Relaxed structures: F-43m GaSb(111)A on R-3m Bi2Se3(0001)

4 cells of GaSb(111)A on 4 of Bi2Se3(0001), with [01-1] along [1-210]; the film is strained by −4.0% and −4.0% in the plane and +2.2% along its normal. The learned potential PET-MAD placed the film on the substrate, for up to three pairs of terminations. DFT then relaxed up to 6 Å on each side of the interface, with the rest of the substrate held and the rest of the film rigid, and the same atoms of each slab alone.

The interface (24 Bi, 28 Ga, 28 Sb and 36 Se atoms), relaxed in r2SCAN+rVV10:
116
Lattice="8.2951 0 0 -4.1476 7.1838 0 0 0 67.2" pbc="T T F"
Se 0.008 0.007 7.042
Se 4.156 0.007 7.042
Se -2.066 3.599 7.042
Se 2.082 3.599 7.042
Bi 2.08 1.204 8.581
Bi 6.228 1.204 8.581
Bi 0.006 4.795 8.581
Bi 4.154 4.795 8.581
Se 0.005 2.398 10.517
Se 4.153 2.398 10.517
Se -2.069 5.99 10.517
Se 2.079 5.99 10.517
Bi 0 0 12.436
Bi 4.148 0 12.436
Bi -2.074 3.592 12.436
Bi 2.074 3.592 12.436
Se 2.074 1.197 13.995
Se 6.221 1.197 13.995
Se 0 4.789 13.995
Se 4.148 4.789 13.995
Se 0 2.395 16.742
Se 4.148 2.395 16.742
Se -2.074 5.986 16.742
Se 2.074 5.986 16.742
Bi 0 0 18.301
Bi 4.148 0 18.301
Bi -2.074 3.592 18.301
Bi 2.074 3.592 18.301
Se 2.074 1.197 20.236
Se 6.221 1.197 20.236
Se 0 4.789 20.236
Se 4.148 4.789 20.236
Bi 0 2.395 22.172
Bi 4.148 2.395 22.172
Bi -2.074 5.986 22.172
Bi 2.074 5.986 22.172
Se 0 0 23.73
Se 4.148 0 23.73
Se -2.074 3.592 23.73
Se 2.074 3.592 23.73
Se 2.074 1.197 26.477
Se 6.221 1.197 26.477
Se 0 4.789 26.477
Se 4.148 4.789 26.477
Bi 0 2.395 28.036
Bi 4.148 2.395 28.036
Bi -2.074 5.986 28.036
Bi 2.074 5.986 28.036
Se 4.14 0.003 29.98
Se 8.286 0.001 30.03
Se 2.066 3.596 30.03
Se 6.208 3.597 30.031
Bi 2.034 1.217 31.858
Bi 6.243 1.224 31.864
Bi -0.015 4.753 31.865
Bi 4.148 4.786 31.904
Se -0.011 2.398 33.428
Se 4.135 2.403 33.469
Se -2.091 5.987 33.469
Se 2.061 5.99 33.471
Ga 2.115 5.952 36.089
Ga 4.177 2.603 36.151
Ga -2.252 5.839 36.151
Sb -0.012 0.349 36.591
Sb -1.625 3.321 36.559
Sb 1.758 3.411 36.591
Sb 4.093 0.019 36.685
Ga -2.062 3.572 39.166
Ga 2.063 3.599 39.203
Ga 4.125 7.171 39.203
Ga 4.124 0.001 39.313
Sb 2.041 1.204 40.249
Sb 6.232 1.194 40.245
Sb -0.003 4.763 40.245
Sb 4.173 4.763 40.194
Ga 2.064 1.19 42.86
Ga 6.212 1.19 42.86
Ga -0.009 4.782 42.86
Ga 4.138 4.782 42.86
Sb -0.01 2.388 43.827
Sb 4.138 2.388 43.827
Sb -2.084 5.98 43.827
Sb 2.064 5.98 43.827
Ga -0.009 2.388 46.464
Ga 4.138 2.388 46.464
Ga -2.083 5.98 46.464
Ga 2.064 5.98 46.464
Sb 2.064 3.585 47.431
Sb 6.212 3.585 47.431
Sb -0.01 7.177 47.431
Sb 4.138 7.177 47.431
Ga 2.064 3.585 50.069
Ga 6.212 3.585 50.069
Ga -0.009 7.177 50.069
Ga 4.138 7.177 50.069
Sb 2.064 1.19 51.036
Sb 6.212 1.19 51.036
Sb -0.01 4.782 51.036
Sb 4.138 4.782 51.036
Ga 2.064 1.19 53.673
Ga 6.212 1.19 53.673
Ga -0.009 4.782 53.673
Ga 4.138 4.782 53.673
Sb 4.139 2.384 54.622
Sb -2.079 5.981 54.622
Sb 2.062 5.982 54.622
Sb -0.009 2.388 54.725
Ga 4.149 2.312 57.27
Ga -2 6.029 57.27
Ga 2.003 6.03 57.27
Ga 0.003 2.39 57.523
Sb 2.146 3.633 58.304
Sb 6.152 3.633 58.304
Sb 4.15 7.097 58.311
Sb 4.148 0 58.459
Ga 4.156 4.774 60.183

The strained slab of F-43m GaSb(111)A alone (28 Ga and 28 Sb atoms), relaxed in r2SCAN+rVV10:
56
Lattice="8.2951 0 0 -4.1476 7.1838 0 0 0 38.4" pbc="T T F"
Sb -0.021 0.34 7.41
Ga 4.204 2.64 7.402
Sb -1.586 3.289 7.396
Sb 1.753 3.413 7.409
Ga -2.277 5.782 7.402
Ga 2.154 5.922 7.403
Sb 4.064 0.027 7.526
Ga -2.03 3.547 10.062
Ga 2.077 3.575 10.079
Ga 4.148 7.161 10.079
Ga -0.012 7.171 10.197
Sb 2.05 1.192 11.112
Sb 6.241 1.172 11.111
Sb 0.015 4.755 11.111
Sb 4.179 4.752 11.058
Ga 2.076 1.176 13.73
Ga 6.223 1.176 13.73
Ga 0.002 4.768 13.73
Ga 4.15 4.768 13.73
Sb 0.002 2.373 14.697
Sb 4.149 2.373 14.697
Sb -2.072 5.965 14.697
Sb 2.075 5.965 14.697
Ga 0.002 2.373 17.335
Ga 4.149 2.373 17.335
Ga -2.072 5.965 17.335
Ga 2.076 5.965 17.335
Sb 2.075 3.57 18.302
Sb 6.223 3.57 18.302
Sb 0.002 7.162 18.302
Sb 4.149 7.162 18.302
Ga 2.076 3.57 20.939
Ga 6.223 3.57 20.939
Ga 0.002 7.162 20.939
Ga 4.149 7.162 20.939
Sb 2.075 1.176 21.906
Sb 6.223 1.176 21.906
Sb 0.002 4.768 21.906
Sb 4.149 4.768 21.906
Ga 2.076 1.176 24.543
Ga 6.223 1.176 24.543
Ga 0.002 4.768 24.543
Ga 4.15 4.768 24.543
Sb 4.15 2.369 25.493
Sb -2.067 5.967 25.493
Sb 2.073 5.967 25.492
Sb 0.003 2.373 25.595
Ga 4.16 2.297 28.14
Ga -1.989 6.014 28.14
Ga 2.014 6.015 28.141
Ga 0.014 2.375 28.393
Sb 2.158 3.618 29.174
Sb 6.163 3.618 29.175
Sb 4.161 7.082 29.181
Sb 0.012 7.169 29.329
Ga 4.168 4.759 31.054

The interface (24 Bi, 28 Ga, 28 Sb and 36 Se atoms), relaxed in r2SCAN+rVV10:
116
Lattice="8.2951 0 0 -4.1476 7.1838 0 0 0 67.2" pbc="T T F"
Se 0.008 0.007 6.984
Se 4.156 0.007 6.984
Se -2.066 3.599 6.984
Se 2.082 3.599 6.984
Bi 2.08 1.204 8.522
Bi 6.228 1.204 8.522
Bi 0.006 4.795 8.522
Bi 4.154 4.795 8.522
Se 0.005 2.398 10.459
Se 4.153 2.398 10.459
Se -2.069 5.99 10.459
Se 2.079 5.99 10.459
Bi 0 0 12.378
Bi 4.148 0 12.378
Bi -2.074 3.592 12.378
Bi 2.074 3.592 12.378
Se 2.074 1.197 13.937
Se 6.221 1.197 13.937
Se 0 4.789 13.937
Se 4.148 4.789 13.937
Se 0 2.395 16.683
Se 4.148 2.395 16.683
Se -2.074 5.986 16.683
Se 2.074 5.986 16.683
Bi 0 0 18.242
Bi 4.148 0 18.242
Bi -2.074 3.592 18.242
Bi 2.074 3.592 18.242
Se 2.074 1.197 20.177
Se 6.221 1.197 20.177
Se 0 4.789 20.177
Se 4.148 4.789 20.177
Bi 0 2.395 22.113
Bi 4.148 2.395 22.113
Bi -2.074 5.986 22.113
Bi 2.074 5.986 22.113
Se 0 0 23.672
Se 4.148 0 23.672
Se -2.074 3.592 23.672
Se 2.074 3.592 23.672
Se 2.074 1.197 26.418
Se 6.221 1.197 26.418
Se 0 4.789 26.418
Se 4.148 4.789 26.418
Bi 0 2.395 27.977
Bi 4.148 2.395 27.977
Bi -2.074 5.986 27.977
Bi 2.074 5.986 27.977
Se 2.084 3.629 29.895
Se 6.218 3.593 29.941
Se 0.031 7.168 29.879
Se 4.121 7.158 29.896
Bi 2.073 1.199 31.785
Bi 6.221 1.177 31.837
Bi 0.017 4.799 31.835
Bi 4.132 4.798 31.841
Se 0.04 2.374 33.357
Se 4.111 2.37 33.366
Se -2.068 6.034 33.364
Se 2.068 5.99 33.446
Sb -2.079 3.609 35.401
Ga 6.241 1.533 37.217
Ga -0.266 4.637 37.212
Ga 4.468 4.631 37.245
Ga 2.114 1.206 37.873
Sb 2.095 3.737 38.107
Sb 0.156 7.114 38.101
Sb 4.063 7.133 38.107
Sb -2.036 3.593 38.827
Ga 2.121 3.617 40.853
Ga -4.119 7.176 40.853
Ga 0.071 7.173 40.853
Ga -2.024 3.593 41.299
Sb 0.05 2.396 41.93
Sb 4.197 2.396 41.93
Sb -2.024 5.988 41.93
Sb 2.123 5.988 41.93
Ga 0.05 2.396 44.568
Ga 4.197 2.396 44.568
Ga -2.024 5.988 44.568
Ga 2.123 5.988 44.568
Sb 2.123 1.199 45.535
Sb 6.271 1.199 45.535
Sb 0.05 4.791 45.535
Sb 4.197 4.791 45.535
Ga 2.123 1.199 48.172
Ga 6.271 1.199 48.172
Ga 0.05 4.791 48.172
Ga 4.197 4.791 48.172
Sb 0.05 0.002 49.139
Sb 4.197 0.002 49.139
Sb -2.024 3.594 49.139
Sb 2.123 3.594 49.139
Ga 0.05 0.001 51.776
Ga 4.197 0.001 51.776
Ga -2.024 3.593 51.776
Ga 2.123 3.593 51.776
Sb 0.05 2.396 52.743
Sb 4.197 2.396 52.743
Sb -2.024 5.988 52.743
Sb 2.123 5.988 52.743
Ga 0.058 2.396 55.371
Ga 4.204 2.395 55.389
Ga -2.021 5.983 55.389
Ga 2.135 5.985 55.389
Sb 4.204 4.785 56.344
Sb 2.133 1.193 56.374
Sb 6.278 1.195 56.373
Sb 0.058 4.793 56.375
Ga 1.67 1.454 58.975
Ga 6.738 1.451 58.975
Ga 0.061 4.257 58.973
Ga 4.205 4.786 58.968
Sb -2.097 3.633 60.259
Sb 2.216 3.633 60.264
Sb 4.206 7.08 60.267

The strained slab of F-43m GaSb(111)A alone (28 Ga and 28 Sb atoms), relaxed in r2SCAN+rVV10:
56
Lattice="8.2951 0 0 -4.1476 7.1838 0 0 0 38.4" pbc="T T F"
Sb 4.192 0.01 6.71
Ga 2.464 1.01 8.617
Ga 5.933 1.022 8.609
Ga 0.042 5.178 8.608
Ga 4.201 4.8 9.351
Sb 0.043 0.158 9.505
Sb -1.893 3.524 9.499
Sb 1.998 3.534 9.502
Sb 4.2 0.004 10.262
Ga 0.062 0.031 12.261
Ga -1.985 3.581 12.261
Ga 2.113 3.583 12.259
Ga 4.21 0.005 12.731
Sb 0.063 2.399 13.347
Sb 4.21 2.399 13.347
Sb -2.011 5.991 13.347
Sb 2.136 5.991 13.347
Ga 0.063 2.399 15.984
Ga 4.21 2.399 15.984
Ga -2.011 5.99 15.984
Ga 2.137 5.99 15.984
Sb 2.136 1.202 16.951
Sb 6.284 1.202 16.951
Sb 0.063 4.793 16.951
Sb 4.21 4.793 16.951
Ga 2.136 1.201 19.588
Ga 6.284 1.201 19.588
Ga 0.063 4.793 19.588
Ga 4.21 4.793 19.588
Sb 0.063 0.004 20.555
Sb 4.21 0.004 20.555
Sb -2.011 3.596 20.555
Sb 2.136 3.596 20.555
Ga 0.063 0.004 23.193
Ga 4.21 0.004 23.193
Ga -2.011 3.596 23.193
Ga 2.136 3.596 23.193
Sb 0.063 2.399 24.16
Sb 4.21 2.399 24.16
Sb -2.011 5.991 24.16
Sb 2.136 5.991 24.16
Ga 0.071 2.399 26.787
Ga 4.217 2.398 26.805
Ga -2.008 5.986 26.805
Ga 2.148 5.988 26.805
Sb 2.146 1.196 27.79
Sb 6.291 1.198 27.79
Sb 0.071 4.796 27.791
Sb 4.217 4.788 27.761
Ga 1.684 1.456 30.391
Ga 6.751 1.454 30.391
Ga 0.074 4.259 30.389
Ga 4.218 4.788 30.384
Sb -2.084 3.636 31.675
Sb 2.229 3.635 31.68
Sb -4.077 7.083 31.683
